Relaxed point defects in Cd4SiSe6 (Cc)

Each is one defect in a periodic cell, named by the atoms that it adds and removes. Nearby atoms may have rearranged, and its site needn't be the most stable one. Unless it was free, the lattice is the bulk crystal's, which may come from another functional.

One interstitial H atom (Cd24HSe36Si6, charge +1), loosely relaxed in r2SCAN+rVV10:
67
Lattice="-6.4342 11.0643 0.0022 -6.4342 -11.0643 0.0022 -4.4134 0 12.063" pbc="T T T"
Cd -6.388 -10.543 0.044
Cd -6.377 -3.204 0.004
Cd -6.39 4.228 0.045
Cd -2.014 -2.901 0.125
Se -8.725 5.534 0.138
Cd -8.473 -6.626 0.176
Se -8.705 -1.896 0.174
Se -2.281 1.816 0.159
Se -5.747 -7.26 2.143
Se -5.787 0.09 2.127
Se -5.759 7.501 2.116
Cd -9.633 -2.92 2.431
Cd -3.187 0.76 2.399
Se -8.753 2.158 2.373
Cd -9.917 5.211 2.439
Se -5.491 -3.651 2.539
Se -11.912 0.084 2.548
Se -5.471 3.767 2.539
Se -8.879 -5.52 2.605
Se -2.401 -1.83 2.584
H -9.346 0.979 3.074
Si -6.709 -5.47 3.168
Si -6.568 1.932 3.173
Si -6.649 9.32 3.156
Cd -6.175 -1.508 4.241
Cd -12.673 2.191 4.221
Cd -6.198 5.903 4.208
Se -8.806 -9.352 4.718
Se -8.761 -1.951 4.714
Se -8.771 5.458 4.764
Se -6.519 -5.752 5.405
Se -12.926 -2.07 5.392
Se -6.563 1.611 5.39
Cd -8.608 -4.224 6.093
Cd -8.623 3.184 6.097
Cd -8.566 10.527 6.096
Se -10.925 -5.543 6.185
Se -4.461 -1.842 6.198
Cd -10.666 -0.8 6.235
Se -10.909 1.828 6.155
Cd -4.242 2.9 6.219
Cd -10.693 6.601 6.26
Se -7.983 -7.534 8.136
Se -7.989 -0.152 8.146
Se -7.984 7.23 8.153
Cd -11.856 -4.516 8.437
Cd -5.416 -0.805 8.433
Cd -11.844 2.879 8.401
Se -7.667 -3.764 8.571
Se -11.061 -1.914 8.648
Se -14.099 -0.09 8.595
Se -4.629 1.793 8.635
Se -7.67 3.611 8.568
Se -11.065 5.472 8.661
Si -8.873 -9.35 9.185
Si -8.873 -1.97 9.198
Si -8.87 5.409 9.197
Cd -8.414 -5.875 10.187
Cd -14.84 -2.227 10.237
Cd -8.378 1.487 10.211
Se -10.989 -5.472 10.74
Se -10.951 1.978 10.721
Se -10.969 9.332 10.739
Se -8.722 -1.643 11.439
Se -15.146 2.045 11.429
Se -8.709 5.732 11.438
Cd -12.87 0.687 11.984

One interstitial H atom (Cd24HSe36Si6, charge -1), loosely relaxed in r2SCAN+rVV10:
67
Lattice="-6.4342 11.0643 0.0022 -6.4342 -11.0643 0.0022 -4.4134 0 12.063" pbc="T T T"
Cd -6.38 4.192 0.049
Cd -6.336 -10.541 0.053
Cd -8.484 -6.603 0.145
Cd -6.389 -3.194 0.09
Se -8.729 -1.898 0.118
Se -2.232 1.828 0.125
Cd -2.045 -2.922 0.184
Cd -8.272 0.694 0.239
Se -8.709 5.511 0.211
Se -5.812 -7.216 2.103
Se -5.908 0.243 2.138
Se -5.83 7.514 2.105
Se -5.121 3.633 2.347
Cd -9.693 -2.843 2.392
Cd -3.376 0.916 2.355
Se -8.896 1.897 2.521
Cd -9.679 4.475 2.489
Se -8.852 -5.428 2.552
Se -5.472 -3.576 2.582
Se -2.453 -1.711 2.555
Se -11.882 0.045 2.554
Si -6.679 -5.383 3.144
Si -6.717 9.341 3.153
Si -6.778 2.321 3.292
H -7.303 3.614 3.936
Cd -6.158 5.643 3.988
Cd -6.274 -1.342 4.185
Cd -12.666 2.179 4.158
Se -8.807 -9.324 4.695
Se -8.83 -1.984 4.732
Se -8.814 5.505 4.769
Se -6.563 -5.756 5.381
Se -12.998 -2.058 5.387
Se -6.497 1.472 5.427
Cd -8.652 10.535 6.043
Se -10.993 -5.585 6.132
Cd -8.666 -4.26 6.077
Se -10.905 1.86 6.131
Cd -8.536 3.158 6.061
Se -4.544 -1.829 6.167
Cd -10.735 -0.776 6.171
Cd -4.3 2.846 6.212
Cd -10.75 6.623 6.179
Se -7.981 7.24 8.123
Se -7.98 -7.518 8.162
Se -7.99 -0.155 8.16
Cd -11.851 -4.517 8.405
Cd -5.409 -0.786 8.431
Cd -11.836 2.891 8.376
Se -14.119 -0.087 8.529
Se -7.706 -3.797 8.564
Se -11.067 -1.911 8.602
Se -7.661 3.624 8.567
Se -11.065 5.491 8.616
Se -4.612 1.806 8.675
Si -8.85 -9.35 9.205
Si -8.885 -1.983 9.185
Si -8.875 5.424 9.163
Cd -14.86 -2.184 10.186
Cd -8.387 1.501 10.223
Cd -8.387 -5.917 10.268
Se -10.979 -5.436 10.73
Se -10.967 1.958 10.683
Se -10.997 9.32 10.744
Se -8.738 -1.653 11.421
Se -15.053 1.99 11.434
Se -8.727 5.76 11.396

One interstitial H atom (Cd24HSe36Si6, atomic moments summing to 0.6 μB), relaxed in r2SCAN+rVV10:
67
Lattice="-6.4342 11.0643 0.0022 -6.4342 -11.0643 0.0022 -4.4134 0 12.063" pbc="T T T"
Cd -6.383 -10.531 0.042
Cd -6.388 -3.183 0.057
Se -8.723 -1.882 0.117
Cd -8.405 0.726 0.147
Cd -6.382 4.215 0.055
Cd -8.483 -6.595 0.155
Cd -2.055 -2.908 0.159
Se -2.279 1.84 0.158
Se -8.714 5.522 0.157
Se -5.822 -7.222 2.091
Se -5.851 0.227 2.131
Se -5.796 7.54 2.086
Cd -9.657 -2.849 2.393
Cd -3.287 0.827 2.395
Cd -9.688 4.457 2.378
Se -11.907 0.082 2.542
Se -8.923 1.845 2.531
Se -5.331 3.755 2.504
Se -8.865 -5.452 2.578
Se -5.469 -3.591 2.551
Se -2.444 -1.773 2.576
Si -6.68 -5.392 3.145
Si -6.694 9.353 3.14
Si -6.764 2.115 3.225
H -7.422 3.506 3.844
Cd -6.155 5.894 4.142
Cd -6.224 -1.423 4.172
Cd -12.665 2.204 4.17
Se -8.801 -9.323 4.708
Se -8.795 -1.953 4.717
Se -8.753 5.369 4.701
Se -6.521 -5.748 5.378
Se -12.976 -2.06 5.377
Se -6.501 1.549 5.426
Cd -8.596 -4.212 6.088
Cd -8.625 10.54 6.07
Se -10.928 -5.534 6.174
Se -4.503 -1.857 6.158
Cd -10.708 -0.787 6.182
Se -10.935 1.843 6.159
Cd -4.261 2.901 6.209
Cd -8.583 3.1 6.152
Cd -10.669 6.585 6.166
Se -7.988 -7.519 8.139
Se -7.992 7.232 8.12
Se -7.988 -0.144 8.151
Cd -11.854 -4.49 8.426
Cd -5.416 -0.822 8.417
Cd -11.854 2.872 8.416
Se -7.671 -3.764 8.58
Se -11.068 -1.89 8.617
Se -14.099 -0.077 8.552
Se -4.626 1.785 8.636
Se -7.639 3.623 8.597
Se -11.058 5.472 8.597
Si -8.869 -9.346 9.179
Si -8.884 -1.966 9.185
Si -8.877 5.416 9.172
Cd -8.406 -5.896 10.221
Cd -14.861 -2.184 10.188
Cd -8.396 1.489 10.229
Se -10.987 -5.437 10.734
Se -10.974 1.963 10.728
Se -10.998 9.327 10.742
Se -8.738 -1.629 11.424
Se -15.121 2.03 11.415
Se -8.727 5.76 11.407
